Relaxed point defects in Pb3ZrTi2O9 (Pmm2)

Each is one defect in a periodic cell, named by the atoms that it adds and removes. Nearby atoms may have rearranged, and its site needn't be the most stable one. Unless it was free, the lattice is the bulk crystal's, which may come from another functional.

Tl in place of one Pb atom (O54Pb17Ti12TlZr6, charge +1), loosely relaxed in r2SCAN:
90
Lattice="3.966 0 -8.7339 7.932 0 8.7339 0 -11.7906 4.3669" pbc="T T T"
O 3.953 -5.806 -5.966
O 3.962 -1.949 -5.897
Tl 3.956 -7.88 -4.455
Pb 3.958 -11.741 -4.306
Pb 3.952 -3.84 -4.346
Pb 3.966 -0.028 -4.305
O 5.601 -6.312 -3.819
O 5.95 -1.858 -3.704
Ti 5.911 -9.843 -1.92
Ti 1.969 -1.908 -1.942
Ti 5.952 -1.917 -1.944
Zr 2.033 -5.941 -1.829
Zr 5.901 -5.94 -1.85
O 5.934 -11.783 -1.572
O 7.907 -5.937 -1.573
O 2.019 -3.832 -1.621
O 5.926 -3.837 -1.611
O 3.96 -1.886 -1.53
O 7.932 -1.893 -1.546
O 3.97 -9.863 -1.435
O 5.93 -7.996 -1.365
O 5.949 -0.006 -1.438
O 2 -7.993 -1.335
O 3.976 -5.932 -1.278
Pb 7.912 -11.758 0.01
Pb 7.933 -7.947 0.045
Pb 7.921 -3.879 0.013
Pb 3.977 -0.016 0.026
Pb 7.924 -0.035 0.033
Pb 3.956 -3.792 0.051
Pb 3.991 -8.014 0.162
O 6.062 -5.856 0.541
O 1.96 -5.775 0.487
O 9.838 -5.827 0.457
O 5.948 -1.934 0.645
O 1.969 -9.969 0.673
O 5.976 -9.921 0.72
O 1.983 -2.021 0.684
O 9.922 -1.982 0.667
Ti 1.988 -9.884 2.43
Ti 9.9 -9.877 2.406
Zr 1.981 -5.881 2.429
Zr 9.901 -5.884 2.404
Ti 1.972 -1.928 2.446
Ti 5.95 -1.891 2.41
Ti 9.917 -1.921 2.425
Ti 5.965 -9.876 2.482
Zr 5.967 -5.9 2.518
O 2 -7.963 2.716
O 9.886 -7.963 2.723
O 3.944 -9.881 2.846
O 5.951 -7.977 2.827
O 3.971 -1.925 2.827
O 7.926 -1.913 2.822
O 1.94 -11.777 2.934
O 9.954 -11.774 2.91
O 7.958 -9.886 2.857
O 3.956 -5.867 2.938
O 5.959 -3.791 2.888
O 9.897 -3.82 2.921
O 7.96 -5.872 3.004
O 1.989 -3.822 2.951
Pb 8.016 -7.953 4.428
Pb 3.915 -7.947 4.402
Pb 4.022 -3.769 4.405
Pb 7.888 -3.757 4.414
O 10.273 -6.333 4.935
O 5.948 -5.878 4.853
O 5.948 -9.854 4.998
O 5.962 -1.915 5.042
O 9.909 -1.846 5.034
O 1.795 -9.638 5.051
O 10.116 -9.625 5.075
Ti 5.938 -9.864 6.757
Ti 9.963 -9.838 6.84
Zr 5.952 -5.895 6.804
Ti 5.959 -1.908 6.812
O 3.94 -9.857 7.143
O 5.941 -11.78 7.18
O 9.93 -11.78 7.156
O 7.945 -9.854 7.16
O 5.946 -7.981 7.217
O 7.957 -5.937 7.202
O 5.94 -3.811 7.167
O 7.937 -1.927 7.194
Pb 7.941 -11.768 8.738
Pb 7.895 -7.994 8.755
Pb 7.937 -3.827 8.752
O 5.956 -9.919 9.381
O 7.924 -9.773 11.617

Tl in place of one Pb atom (O54Pb17Ti12TlZr6, atomic moments summing to 0.9 μB), loosely relaxed in r2SCAN:
90
Lattice="3.966 0 -8.7339 7.932 0 8.7339 0 -11.7906 4.3669" pbc="T T T"
Pb 3.966 -0.002 -8.705
O 3.966 -5.753 -5.884
O 3.963 -1.921 -5.907
O 5.949 0.001 -5.863
Pb 3.962 -3.833 -4.35
Pb 3.964 -0.002 -4.342
Pb 7.939 -0.015 -4.323
Tl 3.965 -7.932 -4.154
O 5.961 -5.873 -3.863
O 5.953 -1.915 -3.691
Ti 5.97 -9.88 -1.925
Zr 1.981 -5.895 -1.894
Zr 5.951 -5.897 -1.886
Ti 1.979 -1.914 -1.929
Ti 5.945 -1.922 -1.928
O 3.966 -9.875 -1.548
O 5.957 -7.982 -1.506
O 3.965 -5.899 -1.459
O 7.932 -5.904 -1.462
O 1.974 -3.818 -1.518
O 5.948 -3.821 -1.518
O 3.961 -1.928 -1.533
O 7.93 -1.922 -1.529
O 1.993 -0.004 -1.484
O 5.945 -0.011 -1.492
O 9.904 -0.002 -1.48
Pb 3.958 -7.975 0.04
Pb 7.936 -7.947 0.047
Pb 3.952 -3.833 0.042
Pb 7.932 -3.838 0.043
O 1.999 -5.87 0.506
O 5.955 -5.891 0.508
O 9.909 -5.874 0.508
O 2.007 -9.881 0.66
O 5.943 -9.884 0.666
O 1.998 -1.932 0.671
O 5.948 -1.937 0.665
O 9.909 -1.928 0.666
Ti 1.966 -9.869 2.423
Ti 5.948 -9.89 2.429
Ti 9.947 -9.866 2.425
Ti 1.987 -1.921 2.435
Ti 5.946 -1.915 2.428
Ti 9.907 -1.922 2.431
Zr 1.973 -5.915 2.47
Zr 5.95 -5.898 2.472
Zr 9.921 -5.912 2.472
O 3.98 -9.891 2.845
O 7.917 -9.891 2.839
O 2.057 -7.982 2.785
O 5.947 -7.979 2.837
O 9.843 -7.981 2.785
O 3.97 -1.906 2.839
O 7.924 -1.907 2.832
O 3.967 -5.843 2.906
O 7.931 -5.85 2.905
O 2.013 -3.8 2.862
O 5.947 -3.804 2.857
O 9.882 -3.799 2.859
O 9.912 0.001 2.866
Pb 3.951 -11.789 4.392
Pb 7.942 -11.784 4.388
Pb 3.962 -7.988 4.395
Pb 7.923 -7.985 4.386
Pb 3.95 -3.851 4.396
Pb 7.935 -3.849 4.389
Pb 7.922 -0.013 4.404
O 5.954 -5.893 4.875
O 9.913 -5.877 4.87
O 2.044 -9.88 5.041
O 5.955 -9.856 5.049
O 9.871 -9.881 5.038
O 5.962 -1.904 5.048
O 9.904 -1.91 5.042
Ti 5.951 -9.876 6.813
Ti 9.911 -9.884 6.806
Zr 5.947 -5.893 6.834
Ti 5.947 -1.915 6.811
O 5.949 -11.787 7.234
O 3.973 -9.873 7.214
O 7.933 -9.868 7.219
O 5.953 -7.976 7.239
O 9.907 -7.979 7.233
O 5.955 -3.815 7.217
O 7.93 -1.907 7.214
O 7.933 -5.902 7.287
Pb 7.922 -7.966 8.768
Pb 7.93 -3.845 8.789
O 5.957 -9.885 9.396
O 7.937 -9.91 11.509

Tl in place of one Pb atom (O108Pb35Ti24TlZr12, charge -1), relaxed in r2SCAN:
180
Lattice="0 11.7906 -8.7339 0 -11.7906 -8.7339 -11.8981 0 -8.7339" pbc="T T T"
O -11.896 -1.914 -23.373
O -9.908 -0.003 -23.319
Pb -11.897 -0.001 -21.803
Pb -7.921 -0.009 -21.801
O -9.907 -1.924 -21.18
O -9.914 1.928 -21.166
Zr -9.925 -5.92 -19.37
Ti -9.905 -1.92 -19.416
Ti -5.948 -1.913 -19.41
Ti -9.91 1.914 -19.404
Ti -5.935 1.909 -19.413
Zr -9.914 5.9 -19.376
O -11.897 -5.716 -19.004
O -9.868 -3.795 -19.002
O -5.935 -3.809 -18.996
O -11.896 -1.923 -19.029
O -7.922 -1.898 -19.023
O -9.915 0.003 -18.97
O -5.953 0 -18.975
O -11.897 1.92 -19.008
O -7.93 1.921 -19.011
O -9.916 3.815 -18.985
O -5.941 3.813 -18.993
O -11.897 5.894 -18.927
Pb -11.895 -11.761 -17.463
Pb -3.952 3.803 -17.466
Pb -7.962 -3.857 -17.441
Pb -3.973 -3.824 -17.442
Pb -11.897 -0.011 -17.45
Pb -7.925 -0.007 -17.446
Pb -3.948 0.016 -17.443
Pb -7.925 3.836 -17.442
Tl -11.897 -7.945 -17.185
O -5.943 -5.896 -16.97
O -9.857 -5.81 -16.98
O -9.914 5.896 -16.967
O -5.954 5.896 -16.971
O -9.847 -9.921 -16.793
O -9.906 -1.918 -16.804
O -5.942 -1.922 -16.802
O -1.975 -1.92 -16.795
O -9.914 1.927 -16.8
O -5.942 1.929 -16.798
O -2.048 1.868 -16.793
O -9.92 9.872 -16.795
Ti -9.897 -9.887 -15.037
Zr -9.912 -5.892 -15.023
Zr -5.951 -5.895 -15.012
Ti -9.914 -1.915 -15.045
Ti -5.946 -1.916 -15.044
Ti -1.979 -1.915 -15.033
Ti -9.91 1.915 -15.038
Ti -5.947 1.917 -15.036
Ti -1.994 1.903 -15.037
Zr -9.912 5.9 -15.009
Zr -5.944 5.896 -15.013
Ti -9.917 9.876 -15.033
O -7.925 -9.877 -14.626
O -9.899 -7.978 -14.625
O -5.952 -7.976 -14.621
O -11.897 -5.875 -14.569
O -7.934 -5.891 -14.559
O -3.968 -5.896 -14.569
O -9.908 -3.811 -14.614
O -5.948 -3.813 -14.621
O -1.98 -3.812 -14.621
O -11.896 -1.92 -14.649
O -7.93 -1.916 -14.643
O -3.965 -1.92 -14.642
O -9.914 -0.001 -14.61
O -5.95 0 -14.603
O -1.987 -0.003 -14.586
O -11.896 1.922 -14.647
O -7.929 1.921 -14.649
O -3.97 1.914 -14.626
O 0.001 1.906 -14.645
O -9.914 3.816 -14.621
O -5.943 3.815 -14.621
O -1.996 3.813 -14.626
O -11.897 5.893 -14.561
O -7.928 5.896 -14.568
O -3.962 5.902 -14.56
O -9.913 7.979 -14.622
O -5.946 7.978 -14.621
O -7.929 9.871 -14.642
Pb -7.933 -7.952 -13.067
Pb -3.955 -7.951 -13.059
Pb -7.93 -3.829 -13.071
Pb -3.961 -3.842 -13.062
Pb -11.896 0.004 -13.072
Pb -7.933 0.002 -13.073
Pb -3.974 -0.009 -13.067
Pb -7.942 3.84 -13.059
Pb -3.964 3.839 -13.068
Pb -0.001 3.829 -13.084
Pb -7.936 7.949 -13.062
Pb -3.966 7.961 -13.071
Pb 0 -3.852 -13.044
O -9.918 -5.895 -12.601
O -5.947 -5.896 -12.604
O -1.989 -5.885 -12.603
O -9.906 5.906 -12.603
O -5.946 5.895 -12.605
O -1.977 5.895 -12.601
O -9.903 1.914 -12.468
O -5.941 -9.869 -12.442
O -9.914 -1.917 -12.438
O -5.95 -1.921 -12.44
O -1.987 -1.923 -12.446
O -5.953 1.922 -12.442
O -1.98 1.929 -12.431
O -5.945 9.869 -12.439
Ti -1.945 -9.861 -10.703
Ti -9.91 -1.903 -10.676
Ti -5.948 -1.913 -10.676
Ti -1.991 -1.92 -10.683
Ti -9.944 1.93 -10.704
Ti -5.959 1.91 -10.68
Ti -1.983 1.914 -10.669
Ti -1.985 9.888 -10.676
Zr -5.946 -5.89 -10.644
Zr -1.971 -5.922 -10.635
Zr -5.949 5.9 -10.644
Zr -1.981 5.899 -10.641
O -11.897 1.858 -10.383
O -3.978 -9.894 -10.282
O -2.064 -7.985 -10.336
O -9.917 -3.808 -10.253
O -5.959 -3.809 -10.263
O -2.025 -3.794 -10.27
O -11.896 -1.906 -10.277
O -7.931 -1.919 -10.283
O -3.973 -1.897 -10.29
O -7.919 1.896 -10.284
O -3.966 1.921 -10.277
O -9.832 3.807 -10.336
O -5.954 3.814 -10.259
O -1.98 3.815 -10.251
O -1.976 7.983 -10.253
O -3.963 9.87 -10.283
O -7.932 -5.897 -10.198
O -3.97 -5.859 -10.21
O -9.897 -0.001 -10.241
O -5.942 0.001 -10.241
O -1.98 0.003 -10.236
O -7.925 5.93 -10.211
O -3.963 5.894 -10.197
Pb -3.934 -3.858 -8.707
Pb -7.924 -3.825 -8.708
Pb -0.003 -3.845 -8.728
Pb -7.947 0.018 -8.708
Pb -3.971 -0.007 -8.712
Pb -7.947 3.812 -8.732
Pb -3.975 3.835 -8.708
Pb 0 3.835 -8.702
Pb 0 7.974 -8.705
O -2.035 -5.803 -8.247
O -1.979 5.897 -8.233
O -5.952 -1.92 -8.069
O -1.987 -1.92 -8.07
O -5.949 1.927 -8.064
O -1.979 1.927 -8.066
Zr -1.983 -5.892 -6.29
Ti -5.949 -1.915 -6.311
Ti -1.982 -1.916 -6.31
Ti -5.944 1.917 -6.302
Ti -1.982 1.915 -6.304
Zr -1.984 5.899 -6.275
O -1.985 -3.811 -5.878
O -3.964 -1.916 -5.909
O -5.944 0 -5.868
O -1.98 -0.001 -5.877
O -3.966 1.921 -5.915
O -1.98 3.816 -5.887
Pb 0.001 -3.836 -4.341
Pb -3.961 0.003 -4.338
Pb 0 3.836 -4.34
O -1.979 -1.917 -3.704
O -1.989 1.913 -3.734
O -1.998 -0.001 -1.507

Y in place of one Ti atom (O54Pb18Ti11YZr6, charge -1), loosely relaxed in r2SCAN:
90
Lattice="3.966 0 -8.7339 7.932 0 8.7339 0 -11.7906 4.3669" pbc="T T T"
O 3.939 -1.963 -5.903
O 3.965 -5.899 -5.835
O 5.942 -0.18 -5.743
Pb 3.986 -7.983 -4.359
Pb 3.951 -3.837 -4.325
Pb 3.905 -0.034 -4.308
O 5.947 -5.913 -3.873
O 5.963 -1.996 -3.667
Y 5.949 -9.883 -1.955
Zr 1.975 -5.889 -1.908
Zr 5.945 -5.844 -1.904
Ti 1.986 -1.933 -1.937
Ti 5.957 -1.913 -1.918
O 1.979 -0.033 -1.554
O 3.953 -5.837 -1.463
O 7.943 -5.844 -1.468
O 1.971 -3.808 -1.511
O 5.952 -3.783 -1.469
O 3.964 -1.909 -1.54
O 7.937 -1.908 -1.528
O 9.914 -0.001 -1.487
O 3.791 -9.866 -1.444
O 5.942 -7.8 -1.383
Pb 7.96 -7.917 0.039
Pb 0.011 0.001 0.006
Pb 3.913 -7.935 0.059
Pb 3.976 -3.831 0.062
Pb 7.921 -3.834 0.068
O 1.998 -5.865 0.492
O 9.898 -5.901 0.506
O 5.963 -5.761 0.532
O 5.986 -9.877 0.633
O 1.907 -9.88 0.699
O 1.981 -1.921 0.657
O 5.965 -1.923 0.668
O 9.915 -1.921 0.663
Ti 5.966 -9.876 2.389
Ti 9.914 -9.879 2.434
Ti 1.982 -1.96 2.429
Ti 5.964 -1.916 2.43
Ti 9.908 -1.926 2.426
Ti 1.973 -9.879 2.495
Zr 1.982 -5.881 2.455
Zr 5.95 -5.884 2.48
Zr 9.912 -5.897 2.469
O 3.999 -9.875 2.75
O 7.933 -9.875 2.821
O 5.957 -7.977 2.815
O 1.982 -7.942 2.759
O 9.897 -3.831 2.847
O 3.99 -1.961 2.828
O 7.934 -1.95 2.836
O 5.953 -11.783 2.856
O 9.911 -7.978 2.852
O 3.965 -5.891 2.904
O 7.934 -5.912 2.912
O 1.981 -3.836 2.88
O 5.967 -3.815 2.883
O 5.987 -0.023 2.87
O 9.877 -0.027 2.875
Pb 3.953 -11.766 4.352
Pb 7.926 -11.782 4.407
Pb 3.938 -8.007 4.358
Pb 7.919 -7.978 4.403
Pb 3.974 -3.83 4.418
Pb 7.933 -3.833 4.412
Pb 4.006 -0.047 4.413
O 2.012 -9.828 4.652
O 5.968 -5.883 4.868
O 9.915 -5.884 4.865
O 5.977 -9.864 5.029
O 9.885 -9.866 5.041
O 9.927 -1.955 5.028
O 5.936 -1.926 5.055
Ti 5.987 -9.874 6.805
Ti 9.871 -9.878 6.814
Zr 5.958 -5.894 6.828
Ti 5.941 -1.921 6.82
O 7.931 -9.882 7.244
O 6.006 -7.953 7.215
O 9.862 -7.95 7.227
O 5.957 -3.806 7.227
O 7.931 -1.909 7.2
O 4.14 -9.868 7.269
O 7.933 -5.827 7.288
Pb 7.947 -11.789 8.802
Pb 7.947 -7.979 8.809
Pb 7.929 -3.822 8.776
O 5.992 -9.873 9.413
O 7.898 -9.876 11.556

Y in place of one Ti atom (O54Pb18Ti11YZr6, charge +1), loosely relaxed in r2SCAN:
90
Lattice="3.966 0 -8.7339 7.932 0 8.7339 0 -11.7906 4.3669" pbc="T T T"
O 3.922 -2.005 -5.935
O 3.957 -5.886 -5.849
O 5.956 -0.291 -5.791
Pb 3.87 -7.919 -4.275
Pb 3.986 -3.851 -4.336
Pb 3.805 -0.183 -4.301
O 5.985 -5.768 -3.893
O 5.918 -2.029 -3.655
O 2.013 -1.863 -3.625
O 5.95 -8.731 -3.235
O 5.953 -7.89 -2.004
Zr 1.954 -5.868 -1.955
Zr 5.952 -5.759 -1.918
Ti 1.976 -1.887 -1.854
Ti 5.961 -1.901 -1.91
O 7.943 -1.908 -1.553
O 3.755 -9.907 -1.477
O 3.946 -5.893 -1.531
O 7.947 -5.85 -1.507
O 1.987 -3.806 -1.501
O 3.954 -1.886 -1.484
O 9.953 -0.016 -1.48
Y 5.953 -10.003 -1.443
O 5.935 -3.77 -1.441
Pb 3.899 -3.792 0.049
Pb 7.979 -3.795 0.031
Pb 4.04 -0.014 0.044
Pb 8.207 -7.887 0.13
Pb 3.727 -7.826 0.081
Pb 11.822 -0.02 0.051
O 5.948 -6.132 0.378
O 2.052 -6.013 0.499
O 9.849 -6.019 0.488
O 1.996 -2.011 0.599
O 5.95 -1.886 0.608
O 9.909 -1.94 0.609
O 1.924 -9.865 0.661
O 5.915 -9.794 0.743
Zr 5.958 -5.944 2.34
Ti 1.977 -9.864 2.409
Ti 1.994 -2.03 2.38
Ti 5.974 -1.963 2.367
Ti 9.884 -1.956 2.379
Ti 5.943 -9.856 2.499
Ti 9.93 -9.873 2.49
Zr 1.976 -5.948 2.488
Zr 9.91 -5.889 2.47
O 5.992 -3.871 2.73
O 7.932 -9.908 2.84
O 9.847 -7.974 2.825
O 3.99 -5.917 2.846
O 7.916 -5.919 2.847
O 1.984 -3.884 2.833
O 9.865 -3.836 2.806
O 4.011 -2.007 2.787
O 7.929 -1.969 2.789
O 5.912 -11.785 2.885
O 3.937 -9.85 2.916
O 1.986 -7.993 2.86
O 6 -7.975 2.875
O 5.992 -0.067 2.87
O 9.864 -0.066 2.853
O 1.971 -11.744 2.955
Pb 7.926 -11.761 4.421
Pb 7.929 -7.966 4.41
Pb 3.996 -3.917 4.369
Pb 7.881 -3.897 4.365
Pb 4.139 -0.191 4.436
Pb 7.929 -0.052 4.4
Pb 4.061 -7.891 4.453
O 9.848 -5.868 4.822
O 5.985 -5.817 4.835
O 5.981 -9.915 5.004
O 9.882 -9.898 5.002
O 5.946 -1.944 5.053
Ti 5.994 -9.908 6.787
Ti 9.875 -9.897 6.787
Zr 5.968 -5.884 6.793
Ti 5.947 -1.932 6.826
O 7.927 -9.915 7.243
O 6.019 -7.962 7.169
O 9.834 -7.953 7.163
O 4.187 -9.919 7.312
O 7.931 -5.815 7.3
O 5.955 -3.813 7.251
O 7.931 -1.91 7.252
Pb 7.931 -7.981 8.769
Pb 7.943 -3.816 8.778
O 6.031 -9.846 9.466
O 7.957 -9.848 11.682

Sc in place of one Ti atom (O54Pb18ScTi11Zr6, charge +1), loosely relaxed in r2SCAN:
90
Lattice="3.966 0 -8.7339 7.932 0 8.7339 0 -11.7906 4.3669" pbc="T T T"
O 3.941 -1.977 -5.924
O 3.96 -5.891 -5.848
O 5.955 -0.17 -5.841
Pb 3.912 -7.923 -4.268
Pb 3.977 -3.843 -4.347
Pb 3.847 -0.134 -4.315
O 5.981 -5.835 -3.878
O 5.929 -1.996 -3.682
O 1.997 -1.89 -3.643
O 5.96 -8.805 -3.099
O 5.961 -7.963 -1.862
Zr 1.96 -5.877 -1.94
Zr 5.953 -5.781 -1.91
Ti 1.971 -1.887 -1.88
Ti 5.956 -1.905 -1.931
O 3.839 -9.923 -1.462
O 3.953 -5.913 -1.53
O 7.945 -5.866 -1.505
O 1.988 -3.806 -1.495
O 5.937 -3.782 -1.469
O 3.954 -1.894 -1.497
O 7.936 -1.913 -1.549
O 9.946 -0.013 -1.485
Sc 5.954 -9.998 -1.417
Pb 3.895 -3.784 0.047
Pb 7.982 -3.799 0.027
Pb 4.036 -0.006 0.036
Pb 8.153 -7.886 0.108
Pb 3.774 -7.834 0.068
Pb 11.828 -0.019 0.057
O 5.947 -6.137 0.393
O 2.05 -6.008 0.51
O 9.857 -6.002 0.496
O 1.925 -9.853 0.64
O 2.004 -1.995 0.634
O 5.931 -1.876 0.615
O 9.913 -1.935 0.626
O 5.938 -9.821 0.66
Ti 1.976 -9.869 2.392
Ti 5.944 -9.862 2.438
Zr 5.958 -5.941 2.358
Ti 1.995 -1.981 2.409
Ti 5.964 -1.949 2.377
Ti 9.889 -1.946 2.398
Ti 9.936 -9.872 2.475
Zr 1.979 -5.938 2.492
Zr 9.912 -5.899 2.472
O 5.973 -3.859 2.737
O 7.922 -9.906 2.824
O 5.992 -7.993 2.847
O 9.857 -7.982 2.838
O 1.988 -3.863 2.835
O 9.885 -3.831 2.812
O 3.996 -1.979 2.802
O 7.927 -1.959 2.784
O 5.915 -11.781 2.861
O 1.969 -11.745 2.931
O 3.944 -9.855 2.859
O 1.985 -8.005 2.896
O 3.989 -5.92 2.853
O 7.918 -5.917 2.852
O 5.976 -0.054 2.877
O 9.879 -0.054 2.865
Pb 7.924 -11.755 4.412
Pb 7.928 -7.966 4.402
Pb 4.031 -7.905 4.447
Pb 3.991 -3.904 4.363
Pb 7.89 -3.892 4.363
Pb 4.096 -0.134 4.43
Pb 7.923 -0.035 4.387
O 9.854 -5.871 4.836
O 5.983 -5.843 4.84
O 5.946 -9.92 5.02
O 9.913 -9.909 5.022
O 5.954 -1.958 5.047
Ti 5.955 -9.907 6.797
Ti 9.916 -9.897 6.803
Zr 5.965 -5.891 6.803
Ti 5.945 -1.928 6.814
O 7.923 -9.908 7.221
O 5.984 -7.973 7.168
O 9.867 -7.966 7.164
O 5.951 -3.814 7.249
O 7.93 -1.915 7.248
O 4.101 -9.928 7.318
O 7.932 -5.84 7.292
Pb 7.923 -7.985 8.748
Pb 7.943 -3.823 8.779
O 6.023 -9.847 9.449
O 7.954 -9.851 11.659

Sc in place of one Ti atom (O108Pb36ScTi23Zr12, charge -1), loosely relaxed in r2SCAN:
180
Lattice="0 11.7906 -8.7339 0 -11.7906 -8.7339 -11.8981 0 -8.7339" pbc="T T T"
O -9.916 -0.098 -23.31
Pb -7.925 -0.012 -21.834
O -9.916 -1.956 -21.158
O -9.914 1.918 -21.195
Zr -9.916 -5.877 -19.382
Ti -9.916 -1.914 -19.401
Ti -5.948 -1.914 -19.405
Ti -9.915 1.912 -19.431
Ti -5.944 1.912 -19.41
Zr -9.915 5.896 -19.377
O -9.916 -3.803 -18.969
O -5.947 -3.811 -18.989
O -7.93 -1.916 -19.01
O -9.916 0.006 -18.98
O -5.951 0 -18.968
O -11.896 1.916 -19.026
O -7.937 1.916 -19.024
O -9.915 3.808 -19.007
O -5.95 3.811 -18.989
O -7.934 -5.871 -18.936
Pb -11.865 -11.764 -17.45
Pb -11.843 -8.007 -17.441
Pb -7.927 -3.839 -17.437
Pb -3.97 -3.84 -17.439
Pb -7.933 0.002 -17.446
Pb -3.959 -0.003 -17.438
Pb -7.933 3.829 -17.446
Pb -3.956 3.834 -17.438
O -9.91 -9.836 -17.034
O -9.916 -5.908 -16.983
O -5.93 -5.872 -16.975
O -9.916 5.882 -16.969
O -5.95 5.893 -16.969
O -9.916 -1.905 -16.808
O -5.952 -1.923 -16.808
O -1.994 -1.935 -16.816
O -9.916 1.927 -16.792
O -5.958 1.924 -16.802
O -1.995 1.923 -16.822
O -9.916 9.861 -16.825
Sc -9.916 -9.882 -15.065
Ti -1.993 -1.921 -15.055
Ti -2.001 1.915 -15.055
Ti -9.917 9.855 -15.057
Zr -9.915 -5.873 -15.02
Zr -5.944 -5.893 -15.018
Ti -9.917 -1.906 -15.045
Ti -5.955 -1.914 -15.045
Ti -9.915 1.917 -15.029
Ti -5.953 1.915 -15.038
Zr -9.916 5.891 -15.009
Zr -5.952 5.892 -15.009
O -3.976 -1.926 -14.65
O -0.018 -1.946 -14.661
O -7.916 9.846 -14.662
O -7.832 -9.873 -14.632
O -5.914 -7.967 -14.637
O -9.914 -7.89 -14.586
O -7.925 -5.867 -14.573
O -3.963 -5.884 -14.559
O -9.916 -3.791 -14.623
O -5.946 -3.808 -14.622
O -1.996 -3.818 -14.623
O -7.933 -1.911 -14.648
O -9.916 0.005 -14.593
O -5.956 -0.001 -14.604
O -2.014 -0.014 -14.618
O -11.896 1.918 -14.633
O -7.937 1.918 -14.633
O -3.989 1.916 -14.641
O -0.102 1.918 -14.634
O -9.916 3.811 -14.606
O -5.954 3.813 -14.62
O -2.019 3.824 -14.635
O -7.933 5.893 -14.564
O -3.971 5.907 -14.559
O -9.915 7.962 -14.617
O -5.938 7.973 -14.623
Pb -7.938 -7.957 -13.098
Pb -3.971 -7.956 -13.07
Pb -7.936 -3.835 -13.071
Pb -3.971 -3.837 -13.071
Pb -0.006 -3.835 -13.071
Pb -11.894 0.004 -13.062
Pb -7.939 0.004 -13.063
Pb -3.97 -0.004 -13.077
Pb -0.012 -0.014 -13.102
Pb -11.894 3.828 -13.053
Pb -7.941 3.828 -13.055
Pb -3.967 3.836 -13.069
Pb 0 3.835 -13.098
Pb -7.93 7.956 -13.072
Pb -3.966 7.954 -13.071
O -5.948 -5.888 -12.604
O -1.979 -5.896 -12.598
O -9.914 -5.834 -12.597
O -9.915 5.906 -12.609
O -5.954 5.894 -12.598
O -1.984 5.902 -12.603
O -5.913 -9.873 -12.432
O -9.916 -1.935 -12.441
O -5.95 -1.922 -12.431
O -1.986 -1.924 -12.433
O -9.916 1.917 -12.404
O -5.941 1.921 -12.441
O -2.018 1.919 -12.433
O -5.946 9.865 -12.433
Ti -1.992 -9.877 -10.676
Ti -9.916 -1.924 -10.679
Ti -5.954 -1.911 -10.67
Ti -1.987 -1.914 -10.672
Ti -5.939 1.914 -10.678
Ti -1.987 1.912 -10.676
Ti -1.982 9.879 -10.67
Zr -5.949 -5.897 -10.645
Zr -1.98 -5.903 -10.637
Ti -9.915 1.914 -10.621
Zr -5.954 5.887 -10.637
Zr -1.985 5.893 -10.644
O -3.972 -9.877 -10.269
O -1.995 -7.98 -10.263
O -5.95 -3.815 -10.256
O -1.985 -3.811 -10.256
O -7.933 -1.923 -10.283
O -3.966 -1.918 -10.278
O -0.003 -1.915 -10.275
O -9.915 -0.022 -10.265
O -7.912 1.916 -10.305
O -3.962 1.913 -10.27
O -9.915 3.84 -10.307
O -5.938 3.81 -10.265
O -1.984 3.811 -10.255
O -1.981 7.976 -10.257
O -3.967 9.873 -10.278
O -7.932 -5.9 -10.197
O -3.968 -5.893 -10.202
O 0 -5.875 -10.202
O -9.915 -3.818 -10.244
O -5.945 0 -10.241
O -1.983 0 -10.235
O -3.966 5.899 -10.202
O -0.001 5.89 -10.198
Pb -7.931 -3.823 -8.704
Pb -3.966 -3.839 -8.705
Pb -0.009 -3.839 -8.703
Pb -7.968 0.03 -8.714
Pb -3.976 -0.002 -8.705
Pb -0.001 0.002 -8.712
Pb -7.996 3.777 -8.704
Pb -3.981 3.834 -8.706
Pb -0.004 3.829 -8.712
Pb -0.004 7.966 -8.703
O -1.999 -5.875 -8.241
O -1.982 5.893 -8.234
O -5.938 -1.935 -8.084
O -1.981 -1.923 -8.074
O -5.939 1.923 -8.089
O -1.974 1.923 -8.069
Zr -1.99 -5.893 -6.284
Ti -5.943 -1.92 -6.322
Ti -1.98 -1.914 -6.311
Ti -5.932 1.914 -6.321
Ti -1.979 1.915 -6.305
Zr -1.983 5.892 -6.274
O -1.985 -3.808 -5.889
O -3.957 -1.926 -5.917
O 0 -1.91 -5.915
O -5.919 -0.014 -5.886
O -1.978 -0.001 -5.871
O -3.946 1.916 -5.907
O -1.98 3.812 -5.886
O -0.008 -5.868 -5.84
O -0.001 5.893 -5.831
Pb 0 -3.834 -4.337
Pb -3.965 -0.004 -4.344
O -1.982 -1.922 -3.697
O -1.991 1.92 -3.706
O -0.021 1.916 -1.57
O 0 -1.922 -1.548
O -1.987 0 -1.505
